Relaxed crystal structures

Ta2B (I4/mcm), relaxed in PBE:
{"group": "I4/mcm", "cell": {"a": 5.807, "c": 4.887}, "sites": [["Ta", "8h", 0.1672, 0.6672, 0], ["B", "4a", 0, 0, 0.25]]}

TaReB (Pmma), relaxed in PBE:
{"group": "Pmma", "cell": {"a": 11.09, "b": 3.162, "c": 6.484}, "sites": [["Ta", "2e", 0.25, 0, 0.1499], ["Ta", "4i", 0.0458, 0, 0.7778], ["Re", "2f", 0.25, 0.5, 0.805], ["Re", "4j", 0.1215, 0.5, 0.4274], ["B", "2e", 0.25, 0, 0.5507], ["B", "4j", 0.0892, 0.5, 0.0568]]}

Ta2ReB3 (Cmcm), relaxed in PBE:
{"group": "Cmcm", "cell": {"a": 3.231, "b": 8.616, "c": 9.377}, "sites": [["Re", "4c", 0, 0.1462, 0.25], ["Ta", "8f", 0, 0.145, 0.5833], ["B", "4c", 0, 0.4426, 0.25], ["B", "8f", 0, 0.4396, 0.5852]]}

TaW2B3 (Cmcm), no spin, relaxed in PBE:
{"group": "Cmcm", "cell": {"a": 3.215, "b": 8.578, "c": 9.356}, "sites": [["Ta", "4c", 0, 0.1455, 0.25], ["W", "8f", 0, 0.1445, 0.5839], ["B", "4c", 0, 0.4394, 0.25], ["B", "8f", 0, 0.4399, 0.5816]]}

TaOsB (P-62m), relaxed in PBE:
{"group": "P-62m", "cell": {"a": 6.317, "c": 3.271}, "sites": [["Ta", "3g", 0.5874, 0, 0.5], ["Os", "3f", 0.2463, 0, 0], ["B", "2c", "1/3", "2/3", 0], ["B", "1b", 0, 0, 0.5]]}

TaReB (P-62m), no spin, relaxed in PBE:
{"group": "P-62m", "cell": {"a": 6.482, "c": 3.141}, "sites": [["Ta", "3g", 0.5908, 0, 0.5], ["Re", "3f", 0.2512, 0, 0], ["B", "2c", "1/3", "2/3", 0], ["B", "1b", 0, 0, 0.5]]}

TaReB (P-62m), relaxed in PBE:
{"group": "P-62m", "cell": {"a": 9.118, "c": 3.16}, "sites": [["Ta", "3g", 0.8097, 0, 0.5], ["Ta", "3g", 0.4187, 0, 0.5], ["Re", "6j", 0.7233, 0.1898, 0], ["B", "1a", 0, 0, 0], ["B", "3f", 0.2105, 0, 0], ["B", "2d", "1/3", "2/3", 0.5]]}
